Relaxed structures from a DFT study of Ti(N(CH3)2) adsorbed on Si-terminated C49-TiSi2(021) (axes a < c < b)

They can include metastable forms and reference structures, such as a clean host or a free molecule. Learned potentials proposed many of the starting structures, and made any amorphous part.

A slab (C2H6NSi60Ti31), relaxed in rev-vdW-DF2 with the first 50 atoms held:
100
Lattice="11.7086 0 0 -1.6479 11.592 0 0 0 25" pbc="T T F"
Si 1.822 2.099 6
Si 10.859 4.418 6
Si 8.188 6.736 6
Si 5.517 9.055 6
Si 2.845 11.373 6
Si 8.806 2.053 6.371
Si 6.135 4.371 6.371
Si 3.464 6.689 6.371
Si 0.793 9.008 6.371
Si 9.83 11.326 6.371
Ti 7.108 0.096 7.026
Ti 4.437 2.414 7.026
Ti 1.766 4.732 7.026
Ti -0.906 7.051 7.026
Ti 8.132 9.369 7.026
Ti 11.299 2.226 7.299
Ti 8.627 4.544 7.299
Ti 5.956 6.863 7.299
Ti 3.285 9.181 7.299
Ti 0.614 11.499 7.299
Si 9.6 0.269 7.954
Si 6.929 2.587 7.954
Si 4.258 4.906 7.954
Si 1.586 7.224 7.954
Si -1.085 9.543 7.954
Si 4.876 0.222 8.325
Si 2.205 2.541 8.325
Si -0.466 4.859 8.325
Si 8.571 7.177 8.325
Si 5.9 9.496 8.325
Si 0.732 0.844 9.162
Si 9.77 3.162 9.162
Si 7.098 5.481 9.162
Si 4.427 7.799 9.162
Si 1.756 10.117 9.162
Si 7.717 0.797 9.533
Si 5.045 3.115 9.533
Si 2.374 5.434 9.533
Si -0.297 7.752 9.533
Si 8.74 10.07 9.533
Ti 3.347 1.158 10.188
Ti 0.676 3.477 10.188
Ti 9.713 5.795 10.188
Ti 7.042 8.114 10.188
Ti 4.371 10.432 10.188
Ti 10.209 0.97 10.46
Ti 7.538 3.289 10.46
Ti 4.866 5.607 10.46
Ti 2.195 7.926 10.46
Ti -0.476 10.244 10.46
Si 5.842 1.33 11.125
Si 3.166 3.653 11.125
Si 0.495 5.981 11.129
Si 9.538 8.291 11.134
Si 6.875 10.605 11.129
Si 1.139 1.311 11.509
Si 10.175 3.644 11.515
Si 7.513 5.959 11.53
Si 4.848 8.269 11.515
Si 2.161 10.586 11.509
Si 8.721 1.943 12.319
Si 6.039 4.26 12.323
Si 3.368 6.59 12.319
Si 0.699 8.905 12.332
Si 9.742 11.219 12.332
Si 3.937 1.839 12.748
Si 1.24 4.17 12.782
Si 10.281 6.461 12.806
Si 7.621 8.77 12.806
Si 4.978 11.088 12.782
Ti 11.249 2.182 13.335
Ti 3.249 9.126 13.335
Ti 8.562 4.48 13.371
Ti 5.901 6.788 13.371
Ti 0.581 11.462 13.36
Ti 6.511 2.016 13.554
Ti 3.751 4.412 13.553
Ti 1.113 6.691 13.604
Ti 10.157 9.005 13.612
Ti 7.491 11.318 13.604
Si 1.972 2.439 14.366
Si -0.555 4.766 14.361
Si 8.496 7.091 14.376
Si 5.82 9.395 14.361
Si 3.161 11.569 14.367
Si 8.899 2.134 14.643
Si 3.532 6.792 14.643
Si 6.138 4.374 14.665
Si 0.887 9.112 14.651
Si 9.92 11.434 14.651
Ti 4.277 2.23 15.382
H 3.255 1.059 16.992
N 4.649 2.652 17.18
H 6.003 4.198 17.568
C 3.778 1.657 17.785
C 5.374 3.479 18.111
H 4.337 0.923 18.394
H 2.976 2.113 18.396
H 6.027 2.869 18.763
H 4.683 4.047 18.764

A slab (C2H6NSi60Ti31), relaxed in rev-vdW-DF2 with the first 50 atoms held:
100
Lattice="11.7086 0 0 -1.6479 11.592 0 0 0 25" pbc="T T F"
Si 1.822 2.099 6
Si 10.859 4.418 6
Si 8.188 6.736 6
Si 5.517 9.055 6
Si 2.845 11.373 6
Si 8.806 2.053 6.371
Si 6.135 4.371 6.371
Si 3.464 6.689 6.371
Si 0.793 9.008 6.371
Si 9.83 11.326 6.371
Ti 7.108 0.096 7.026
Ti 4.437 2.414 7.026
Ti 1.766 4.732 7.026
Ti -0.906 7.051 7.026
Ti 8.132 9.369 7.026
Ti 11.299 2.226 7.299
Ti 8.627 4.544 7.299
Ti 5.956 6.863 7.299
Ti 3.285 9.181 7.299
Ti 0.614 11.499 7.299
Si 9.6 0.269 7.954
Si 6.929 2.587 7.954
Si 4.258 4.906 7.954
Si 1.586 7.224 7.954
Si -1.085 9.543 7.954
Si 4.876 0.222 8.325
Si 2.205 2.541 8.325
Si -0.466 4.859 8.325
Si 8.571 7.177 8.325
Si 5.9 9.496 8.325
Si 0.732 0.844 9.162
Si 9.77 3.162 9.162
Si 7.098 5.481 9.162
Si 4.427 7.799 9.162
Si 1.756 10.117 9.162
Si 7.717 0.797 9.533
Si 5.045 3.115 9.533
Si 2.374 5.434 9.533
Si -0.297 7.752 9.533
Si 8.74 10.07 9.533
Ti 3.347 1.158 10.188
Ti 0.676 3.477 10.188
Ti 9.713 5.795 10.188
Ti 7.042 8.114 10.188
Ti 4.371 10.432 10.188
Ti 10.209 0.97 10.46
Ti 7.538 3.289 10.46
Ti 4.866 5.607 10.46
Ti 2.195 7.926 10.46
Ti -0.476 10.244 10.46
Si 5.843 1.336 11.134
Si 3.179 3.651 11.13
Si 0.5 5.965 11.119
Si 9.53 8.29 11.119
Si 6.862 10.616 11.129
Si 1.153 1.317 11.518
Si 10.174 3.631 11.509
Si 7.505 5.947 11.509
Si 4.837 8.282 11.518
Si 2.172 10.598 11.531
Si 8.712 1.949 12.332
Si 6.046 4.263 12.332
Si 3.385 6.582 12.317
Si 0.703 8.904 12.329
Si 9.735 11.233 12.317
Si 10.304 6.477 12.74
Si 3.925 1.815 12.807
Si 1.276 4.134 12.791
Si 7.608 8.801 12.791
Si 4.94 11.097 12.807
Ti 11.259 2.177 13.34
Ti 5.913 6.817 13.34
Ti 8.593 4.505 13.365
Ti 3.218 9.118 13.376
Ti 0.56 11.425 13.376
Ti 1.173 6.656 13.538
Ti 10.12 9.053 13.538
Ti 6.461 2.048 13.611
Ti 3.795 4.364 13.604
Ti 7.481 11.326 13.604
Si 4.803 0.137 14.376
Si 2.128 2.44 14.364
Si -0.547 4.651 14.372
Si 8.375 7.069 14.371
Si 5.811 9.405 14.364
Si 3.555 6.772 14.64
Si 9.899 11.428 14.64
Si 8.896 2.152 14.65
Si 6.221 4.474 14.65
Si 0.78 8.994 14.687
Ti 10.707 6.941 15.381
N -0.664 7.335 17.212
H 0.982 6.021 17.325
H 9.52 8.786 17.325
C 0.445 6.753 17.948
C 10.318 8.354 17.948
H 1.165 7.53 18.267
H -0.718 9.173 18.266
H 0.084 6.23 18.854
H 9.85 7.925 18.854

A slab (C2H6NSi60Ti31), relaxed in rev-vdW-DF2 with the first 50 atoms held:
100
Lattice="11.7086 0 0 -1.6479 11.592 0 0 0 25" pbc="T T F"
Si 1.822 2.099 6
Si 10.859 4.418 6
Si 8.188 6.736 6
Si 5.517 9.055 6
Si 2.845 11.373 6
Si 8.806 2.053 6.371
Si 6.135 4.371 6.371
Si 3.464 6.689 6.371
Si 0.793 9.008 6.371
Si 9.83 11.326 6.371
Ti 7.108 0.096 7.026
Ti 4.437 2.414 7.026
Ti 1.766 4.732 7.026
Ti -0.906 7.051 7.026
Ti 8.132 9.369 7.026
Ti 11.299 2.226 7.299
Ti 8.627 4.544 7.299
Ti 5.956 6.863 7.299
Ti 3.285 9.181 7.299
Ti 0.614 11.499 7.299
Si 9.6 0.269 7.954
Si 6.929 2.587 7.954
Si 4.258 4.906 7.954
Si 1.586 7.224 7.954
Si -1.085 9.543 7.954
Si 4.876 0.222 8.325
Si 2.205 2.541 8.325
Si -0.466 4.859 8.325
Si 8.571 7.177 8.325
Si 5.9 9.496 8.325
Si 0.732 0.844 9.162
Si 9.77 3.162 9.162
Si 7.098 5.481 9.162
Si 4.427 7.799 9.162
Si 1.756 10.117 9.162
Si 7.717 0.797 9.533
Si 5.045 3.115 9.533
Si 2.374 5.434 9.533
Si -0.297 7.752 9.533
Si 8.74 10.07 9.533
Ti 3.347 1.158 10.188
Ti 0.676 3.477 10.188
Ti 9.713 5.795 10.188
Ti 7.042 8.114 10.188
Ti 4.371 10.432 10.188
Ti 10.209 0.97 10.46
Ti 7.538 3.289 10.46
Ti 4.866 5.607 10.46
Ti 2.195 7.926 10.46
Ti -0.476 10.244 10.46
Si 5.843 1.329 11.119
Si 3.164 3.654 11.119
Si 0.496 5.979 11.13
Si 9.538 8.291 11.134
Si 6.874 10.606 11.129
Si 1.139 1.31 11.509
Si 10.18 3.645 11.518
Si 7.515 5.961 11.531
Si 4.848 8.273 11.518
Si 2.16 10.586 11.509
Si 8.729 1.945 12.317
Si 6.046 4.268 12.329
Si 3.369 6.597 12.317
Si 0.698 8.905 12.332
Si 9.741 11.218 12.332
Si 3.939 1.84 12.741
Si 1.243 4.164 12.792
Si 10.283 6.46 12.807
Si 7.62 8.771 12.807
Si 4.971 11.089 12.791
Ti 11.256 2.18 13.341
Ti 3.245 9.132 13.34
Ti 8.561 4.481 13.376
Ti 5.903 6.788 13.376
Ti 0.579 11.46 13.365
Ti 6.515 2.02 13.537
Ti 3.755 4.417 13.538
Ti 1.116 6.69 13.604
Ti 10.156 9.004 13.611
Ti 7.49 11.319 13.604
Si 4.797 0.013 14.371
Si 2.012 2.432 14.372
Si -0.555 4.769 14.364
Si 8.497 7.093 14.377
Si 5.823 9.395 14.364
Si 8.898 2.136 14.64
Si 3.534 6.792 14.64
Si 6.124 4.357 14.686
Si 0.882 9.107 14.65
Si 9.915 11.429 14.65
Ti 4.347 2.304 15.381
N 4.71 2.696 17.208
H 6.363 1.39 17.308
H 3.182 4.143 17.331
C 5.83 2.122 17.934
C 3.987 3.715 17.948
H 6.55 2.905 18.241
H 4.66 4.537 18.257
H 5.481 1.602 18.847
H 3.529 3.288 18.86

A slab (C2H6NSi60Ti31), relaxed in rev-vdW-DF2 with the first 50 atoms held:
100
Lattice="11.7086 0 0 -1.6479 11.592 0 0 0 25" pbc="T T F"
Si 1.822 2.099 6
Si 10.859 4.418 6
Si 8.188 6.736 6
Si 5.517 9.055 6
Si 2.845 11.373 6
Si 8.806 2.053 6.371
Si 6.135 4.371 6.371
Si 3.464 6.689 6.371
Si 0.793 9.008 6.371
Si 9.83 11.326 6.371
Ti 7.108 0.096 7.026
Ti 4.437 2.414 7.026
Ti 1.766 4.732 7.026
Ti -0.906 7.051 7.026
Ti 8.132 9.369 7.026
Ti 11.299 2.226 7.299
Ti 8.627 4.544 7.299
Ti 5.956 6.863 7.299
Ti 3.285 9.181 7.299
Ti 0.614 11.499 7.299
Si 9.6 0.269 7.954
Si 6.929 2.587 7.954
Si 4.258 4.906 7.954
Si 1.586 7.224 7.954
Si -1.085 9.543 7.954
Si 4.876 0.222 8.325
Si 2.205 2.541 8.325
Si -0.466 4.859 8.325
Si 8.571 7.177 8.325
Si 5.9 9.496 8.325
Si 0.732 0.844 9.162
Si 9.77 3.162 9.162
Si 7.098 5.481 9.162
Si 4.427 7.799 9.162
Si 1.756 10.117 9.162
Si 7.717 0.797 9.533
Si 5.045 3.115 9.533
Si 2.374 5.434 9.533
Si -0.297 7.752 9.533
Si 8.74 10.07 9.533
Ti 3.347 1.158 10.188
Ti 0.676 3.477 10.188
Ti 9.713 5.795 10.188
Ti 7.042 8.114 10.188
Ti 4.371 10.432 10.188
Ti 10.209 0.97 10.46
Ti 7.538 3.289 10.46
Ti 4.866 5.607 10.46
Ti 2.195 7.926 10.46
Ti -0.476 10.244 10.46
Si 5.842 1.329 11.116
Si 3.164 3.653 11.116
Si 0.494 5.979 11.13
Si 9.536 8.29 11.136
Si 6.873 10.604 11.13
Si 1.139 1.311 11.511
Si 10.172 3.647 11.524
Si 7.506 5.951 11.54
Si 4.85 8.266 11.524
Si 2.161 10.586 11.511
Si 8.723 1.942 12.313
Si 6.045 4.267 12.321
Si 3.366 6.591 12.313
Si 0.697 8.905 12.334
Si 9.742 11.217 12.334
Si 3.942 1.844 12.746
Si 1.24 4.161 12.793
Si 10.275 6.455 12.809
Si 7.616 8.763 12.809
Si 4.968 11.087 12.793
Ti 11.255 2.18 13.344
Ti 3.246 9.132 13.344
Ti 8.541 4.476 13.405
Ti 5.901 6.768 13.405
Ti 0.583 11.464 13.371
Ti 6.495 2.036 13.509
Ti 3.772 4.399 13.509
Ti 1.115 6.685 13.602
Ti 10.152 8.999 13.613
Ti 7.485 11.318 13.602
Si 4.81 0.021 14.384
Si 2.014 2.447 14.384
Si -0.559 4.766 14.362
Si 8.499 7.095 14.389
Si 5.821 9.391 14.362
Si 8.889 2.134 14.632
Si 3.533 6.783 14.632
Si 0.878 9.106 14.652
Si 9.916 11.425 14.652
Si 6.056 4.28 14.831
Ti 4.385 2.354 15.302
N 5.512 3.654 16.592
H 7.096 2.256 16.824
H 3.907 5.027 16.825
C 6.565 3.018 17.411
C 4.737 4.608 17.411
H 7.301 3.767 17.755
H 5.376 5.441 17.755
H 6.118 2.537 18.296
H 4.324 4.098 18.297

A slab (C2H6NSi60Ti31), relaxed in rev-vdW-DF2 with the first 50 atoms held:
100
Lattice="11.7086 0 0 -1.6479 11.592 0 0 0 25" pbc="T T F"
Si 1.822 2.099 6
Si 10.859 4.418 6
Si 8.188 6.736 6
Si 5.517 9.055 6
Si 2.845 11.373 6
Si 8.806 2.053 6.371
Si 6.135 4.371 6.371
Si 3.464 6.689 6.371
Si 0.793 9.008 6.371
Si 9.83 11.326 6.371
Ti 7.108 0.096 7.026
Ti 4.437 2.414 7.026
Ti 1.766 4.732 7.026
Ti -0.906 7.051 7.026
Ti 8.132 9.369 7.026
Ti 11.299 2.226 7.299
Ti 8.627 4.544 7.299
Ti 5.956 6.863 7.299
Ti 3.285 9.181 7.299
Ti 0.614 11.499 7.299
Si 9.6 0.269 7.954
Si 6.929 2.587 7.954
Si 4.258 4.906 7.954
Si 1.586 7.224 7.954
Si -1.085 9.543 7.954
Si 4.876 0.222 8.325
Si 2.205 2.541 8.325
Si -0.466 4.859 8.325
Si 8.571 7.177 8.325
Si 5.9 9.496 8.325
Si 0.732 0.844 9.162
Si 9.77 3.162 9.162
Si 7.098 5.481 9.162
Si 4.427 7.799 9.162
Si 1.756 10.117 9.162
Si 7.717 0.797 9.533
Si 5.045 3.115 9.533
Si 2.374 5.434 9.533
Si -0.297 7.752 9.533
Si 8.74 10.07 9.533
Ti 3.347 1.158 10.188
Ti 0.676 3.477 10.188
Ti 9.713 5.795 10.188
Ti 7.042 8.114 10.188
Ti 4.371 10.432 10.188
Ti 10.209 0.97 10.46
Ti 7.538 3.289 10.46
Ti 4.866 5.607 10.46
Ti 2.195 7.926 10.46
Ti -0.476 10.244 10.46
Si 5.837 1.344 11.128
Si 3.172 3.655 11.134
Si 0.509 5.968 11.129
Si 9.537 8.285 11.125
Si 6.861 10.608 11.125
Si 1.147 1.322 11.53
Si 10.19 3.632 11.515
Si 7.504 5.95 11.509
Si 4.834 8.266 11.509
Si 2.161 10.6 11.515
Si 8.71 1.953 12.319
Si 6.041 4.269 12.332
Si 3.376 6.582 12.332
Si 0.708 8.899 12.319
Si 9.733 11.215 12.323
Si 7.632 8.794 12.748
Si 3.915 1.824 12.806
Si 1.255 4.133 12.806
Si 10.32 6.451 12.782
Si 4.934 11.126 12.782
Ti 8.591 4.49 13.335
Ti 3.235 9.138 13.334
Ti 11.244 2.152 13.372
Ti 5.923 6.825 13.36
Ti 0.548 11.435 13.371
Ti 6.456 2.054 13.604
Ti 3.791 4.368 13.612
Ti 1.125 6.681 13.604
Ti 10.206 8.971 13.553
Ti 7.445 11.366 13.554
Si 4.787 0.129 14.361
Si 2.131 2.455 14.376
Si -0.546 4.758 14.362
Si 8.504 6.933 14.367
Si 5.665 9.393 14.366
Si 8.874 2.155 14.643
Si 0.885 9.09 14.643
Si 6.23 4.475 14.651
Si 3.553 6.798 14.65
Si 9.833 11.329 14.665
Ti 7.968 9.188 15.381
H 6.965 8.001 16.991
N 8.308 9.637 17.179
H 9.598 11.237 17.564
C 7.46 8.624 17.785
C 8.988 10.503 18.109
H 8.031 7.913 18.41
H 6.637 9.062 18.379
H 8.268 11.053 18.743
H 9.655 9.926 18.779
